Relaxed structures: Fm-3m MgSe(100) on P21/c TaON(111)

6 cells of MgSe(100) on 2 of TaON(111), with [011] along [10-1]; the film is strained by +4.2% and +0.0% in the plane and −0.9% along its normal. The learned potential PET-MAD placed the film on the substrate, for up to three pairs of terminations. DFT then relaxed up to 6 Å on each side of the interface, with the rest of the substrate held and the rest of the film rigid, and the same atoms of each slab alone.

The interface (42 Mg, 56 N, 56 O, 42 Se and 56 Ta atoms), relaxed in r2SCAN+rVV10:
252
Lattice="4.0817 6.5724 0 -10.044 6.5724 0 0 0 50.4" pbc="T T F"
O -1.153 1.252 6.852
O -4.134 7.824 6.852
N -7.026 8.486 7.053
N 0.037 8.486 7.053
O -9.031 6.114 7.18
O -1.968 6.114 7.18
N -5.738 5.186 7.274
N 1.325 5.186 7.274
Ta -3.998 6.147 7.802
Ta 3.065 6.147 7.802
Ta -7.304 6.607 7.767
Ta -0.241 6.607 7.767
Ta -2.244 2.42 8.03
Ta 1.749 3.251 8.004
Ta -5.225 8.993 8.03
Ta -1.232 9.823 8.004
N -3.519 4.091 8.345
N -6.5 10.664 8.345
O -0.311 3.184 8.417
O -3.292 9.756 8.417
N -5.484 7.248 8.891
N 1.579 7.248 8.891
O -8.288 7.982 9.076
O -1.226 7.982 9.076
O -7.597 5.623 9.513
O -0.534 5.623 9.513
N -3.35 6.269 9.734
N 3.713 6.269 9.734
O -5.471 3.898 9.955
O 1.592 3.898 9.955
N -2.194 2.898 10.126
N -5.176 9.471 10.126
Ta -0.428 3.874 10.493
Ta -3.572 4.359 10.474
Ta -3.41 10.447 10.493
Ta -6.553 10.932 10.474
Ta -8.65 6.983 10.78
Ta -1.587 6.983 10.78
Ta -4.776 7.443 10.784
Ta 2.287 7.443 10.784
N -0.013 1.858 11.127
N -2.994 8.431 11.127
O -6.759 7.419 11.31
O 0.303 7.419 11.31
N -1.863 5.051 11.535
N -4.844 11.623 11.535
O -4.64 5.738 11.793
O 2.423 5.738 11.793
O -4.044 3.359 12.223
O -7.025 9.931 12.223
N 0.247 4.057 12.462
N -2.734 10.629 12.462
O -1.926 1.705 12.728
O -4.907 8.277 12.728
N -8.681 7.259 12.884
N -1.618 7.259 12.884
Ta -0.031 2.146 13.229
Ta -3.013 8.719 13.229
Ta -6.886 8.227 13.277
Ta 0.177 8.227 13.277
Ta -5.075 4.742 13.522
Ta 1.988 4.742 13.522
Ta -1.202 5.234 13.474
Ta -4.183 11.806 13.474
N -6.47 6.202 13.868
N 0.593 6.202 13.868
O -3.181 5.183 14.023
O -6.162 11.756 14.023
N 1.71 2.832 14.289
N -1.272 9.404 14.289
O -1.063 3.529 14.528
O -4.044 10.102 14.528
O -0.46 1.133 14.964
O -3.441 7.705 14.964
N -6.213 8.403 15.204
N 0.85 8.403 15.204
O -8.386 6.051 15.469
O -1.323 6.051 15.469
N -5.097 5.033 15.625
N 1.966 5.033 15.625
Ta -3.302 6.001 16.018
Ta -6.491 6.493 15.97
Ta 0.572 6.493 15.97
Ta -6.283 12.574 16.018
Ta -7.662 9.58 16.215
Ta -0.599 9.58 16.215
Ta -1.491 2.516 16.263
Ta -4.472 9.089 16.263
N -2.885 3.976 16.609
N -5.866 10.548 16.609
O 0.403 2.958 16.764
O -2.578 9.53 16.764
N -4.75 7.178 17.03
N 2.313 7.178 17.03
O -7.523 7.876 17.269
O -0.46 7.876 17.269
O -6.919 5.479 17.705
O 0.143 5.479 17.705
N -2.629 6.177 17.945
N -5.61 12.75 17.945
O -4.802 3.826 18.21
O 2.261 3.826 18.21
N -1.513 2.807 18.366
N -4.494 9.38 18.366
Ta -2.907 4.267 18.711
Ta -5.888 10.839 18.711
Ta 0.282 3.775 18.759
Ta -2.699 10.348 18.759
Ta -1.096 0.782 18.956
Ta -7.951 6.863 19.004
Ta -0.888 6.863 19.004
Ta -4.077 7.354 18.956
N 0.699 1.75 19.35
N -2.282 8.322 19.35
O -6.056 7.304 19.505
O 1.007 7.304 19.505
N -1.166 4.952 19.771
N -4.147 11.525 19.771
O -3.939 5.65 20.011
O 3.124 5.65 20.011
O -3.339 3.239 20.407
O -6.323 9.858 20.471
N 0.948 3.945 20.722
N -2.039 10.547 20.669
O -4.214 8.183 20.905
O -1.207 1.585 20.968
N -0.892 7.121 21.093
N -7.994 7.166 21.123
Ta -2.31 8.6 21.414
Ta 0.667 2.036 21.508
Ta -6.194 8.147 21.48
Ta 0.888 8.107 21.463
Ta -4.438 4.626 21.669
Ta -0.483 5.108 21.716
Ta -7.573 5.151 21.726
Ta 2.689 4.629 21.812
N -5.788 6.136 22.048
O -2.493 5.053 22.169
N 1.306 6.083 22.164
O -5.481 11.713 22.333
N -0.539 9.272 22.418
N -7.612 9.31 22.584
O -3.371 9.985 22.681
O -0.389 3.401 22.802
O -2.699 7.593 23.041
O 0.262 1.025 23.265
N -2.53 1.734 23.402
N -5.471 8.341 23.362
N -4.501 4.875 23.732
O -7.636 5.915 23.823
O -0.636 5.9 23.778
N 2.647 4.894 23.981
Ta -2.657 5.763 24.06
Ta -5.707 6.488 24.135
Ta 1.256 6.505 24.238
Ta -4.04 2.938 24.321
Ta -5.6 12.446 24.327
Ta -3.65 8.919 24.429
Ta -6.816 9.485 24.54
Ta -0.835 2.414 24.577
O -1.91 9.455 24.824
N -2.294 3.941 24.916
N -5.029 10.407 24.922
N -3.886 6.943 25.019
O 0.901 2.818 25.218
N 2.975 7.028 25.263
O 0.101 7.923 25.421
O -6.541 7.76 25.502
Se -5.226 4.728 27.147
Se -8.714 6.641 27.104
Mg -2.577 4.79 27.244
Se 0.061 5.578 27.165
Mg -4.188 10.708 27.246
Mg 0.764 2.929 27.298
Mg 2.761 6.345 27.33
Mg -0.652 8.178 27.264
Se -6.835 10.214 27.325
Mg -5.928 7.341 27.355
Se -3.364 8.295 27.393
Se -1.807 2.357 27.463
Mg -5.322 4.649 29.868
Se -2.617 5.258 29.943
Mg 0.073 5.699 29.942
Se -0.559 8.492 29.936
Se 0.737 2.945 30.037
Se 2.735 6.253 30.028
Mg -8.71 6.798 30.008
Se -6.025 7.399 29.986
Mg -3.304 8.018 30.017
Mg -6.658 10.123 30.043
Se -3.967 10.741 30.026
Mg -1.944 2.466 30.075
Se -1.989 2.456 32.699
Mg 0.706 3.003 32.699
Se -5.337 4.646 32.699
Mg -2.642 5.194 32.699
Se 0.052 5.742 32.699
Mg 2.747 6.29 32.699
Se -8.685 6.837 32.699
Mg -5.99 7.385 32.699
Se -3.296 7.933 32.699
Mg -0.601 8.48 32.699
Se -6.644 10.123 32.699
Mg -3.949 10.671 32.699
Mg -1.989 2.456 35.398
Se 0.706 3.003 35.398
Mg -5.337 4.646 35.398
Se -2.642 5.194 35.398
Mg 0.052 5.742 35.398
Se 2.747 6.29 35.398
Mg -8.685 6.837 35.398
Se -5.99 7.385 35.398
Mg -3.296 7.933 35.398
Se -0.601 8.48 35.398
Mg -6.644 10.123 35.398
Se -3.949 10.671 35.398
Se -1.989 2.456 38.098
Mg 0.706 3.003 38.098
Se -5.337 4.646 38.098
Mg -2.642 5.194 38.098
Se 0.052 5.742 38.098
Mg 2.747 6.29 38.098
Se -8.685 6.837 38.098
Mg -5.99 7.385 38.098
Se -3.296 7.933 38.098
Mg -0.601 8.48 38.098
Se -6.644 10.123 38.098
Mg -3.949 10.671 38.098
Se 0.705 3.001 40.758
Se -2.643 5.192 40.758
Se 2.746 6.287 40.758
Se -5.991 7.383 40.758
Se -0.602 8.478 40.758
Se -3.95 10.669 40.758
Mg -1.985 2.46 40.854
Mg -5.333 4.651 40.854
Mg 0.055 5.747 40.854
Mg -8.681 6.842 40.854
Mg -3.292 7.937 40.854
Mg -6.64 10.128 40.854
Mg 0.71 3.01 43.363
Mg -2.638 5.201 43.363
Mg 2.751 6.297 43.363
Mg -5.986 7.392 43.363
Mg -0.597 8.487 43.363
Mg -3.945 10.678 43.363
Se -1.985 2.454 43.566
Se -5.333 4.645 43.566
Se 0.056 5.74 43.566
Se -8.681 6.836 43.566
Se -3.292 7.931 43.566
Se -6.64 10.122 43.566

The strained slab of Fm-3m MgSe(100) alone (42 Mg and 42 Se atoms), relaxed in r2SCAN+rVV10:
84
Lattice="4.0817 6.5724 0 -10.044 6.5724 0 0 0 30.24" pbc="T T F"
Se -2.014 2.436 6.933
Se -5.362 4.627 6.933
Se 0.027 5.723 6.933
Se -8.71 6.818 6.933
Se -3.321 7.913 6.933
Se -6.669 10.104 6.933
Mg 0.68 2.986 7.155
Mg -2.668 5.177 7.155
Mg 2.721 6.272 7.155
Mg -6.016 7.368 7.155
Mg -0.627 8.463 7.155
Mg -3.975 10.654 7.155
Mg -2.013 2.437 9.662
Se 0.681 2.984 9.749
Mg -5.361 4.627 9.662
Se -2.667 5.174 9.749
Mg 0.028 5.723 9.662
Se 2.722 6.27 9.749
Mg -8.709 6.818 9.662
Se -6.015 7.365 9.749
Mg -3.32 7.914 9.662
Se -0.626 8.46 9.749
Mg -6.668 10.104 9.662
Se -3.974 10.651 9.749
Se -2.013 2.436 12.421
Mg 0.681 2.983 12.421
Se -5.361 4.627 12.421
Mg -2.667 5.174 12.421
Se 0.028 5.722 12.421
Mg 2.722 6.27 12.421
Se -8.709 6.817 12.421
Mg -6.015 7.365 12.421
Se -3.32 7.913 12.421
Mg -0.626 8.46 12.421
Se -6.668 10.104 12.421
Mg -3.974 10.651 12.421
Mg -2.013 2.436 15.12
Se 0.681 2.983 15.12
Mg -5.361 4.627 15.12
Se -2.667 5.174 15.12
Mg 0.028 5.722 15.12
Se 2.722 6.27 15.12
Mg -8.709 6.817 15.12
Se -6.015 7.365 15.12
Mg -3.32 7.913 15.12
Se -0.626 8.46 15.12
Mg -6.668 10.104 15.12
Se -3.974 10.651 15.12
Se -2.013 2.436 17.82
Mg 0.681 2.983 17.82
Se -5.361 4.627 17.82
Mg -2.667 5.174 17.82
Se 0.028 5.722 17.82
Mg 2.722 6.27 17.82
Se -8.709 6.817 17.82
Mg -6.015 7.365 17.82
Se -3.32 7.913 17.82
Mg -0.626 8.46 17.82
Se -6.668 10.104 17.82
Mg -3.974 10.651 17.82
Se 0.681 2.981 20.48
Se -2.667 5.172 20.48
Se 2.722 6.268 20.48
Se -6.015 7.363 20.48
Se -0.626 8.458 20.48
Se -3.974 10.649 20.48
Mg -2.01 2.441 20.576
Mg -5.358 4.631 20.576
Mg 0.031 5.727 20.576
Mg -8.706 6.822 20.576
Mg -3.317 7.918 20.576
Mg -6.665 10.108 20.576
Mg 0.685 2.991 23.085
Mg -2.663 5.181 23.085
Mg 2.726 6.277 23.085
Mg -6.011 7.372 23.085
Mg -0.622 8.468 23.085
Mg -3.97 10.658 23.085
Se -2.009 2.434 23.287
Se -5.357 4.625 23.287
Se 0.032 5.721 23.287
Se -8.705 6.816 23.287
Se -3.316 7.911 23.287
Se -6.664 10.102 23.287
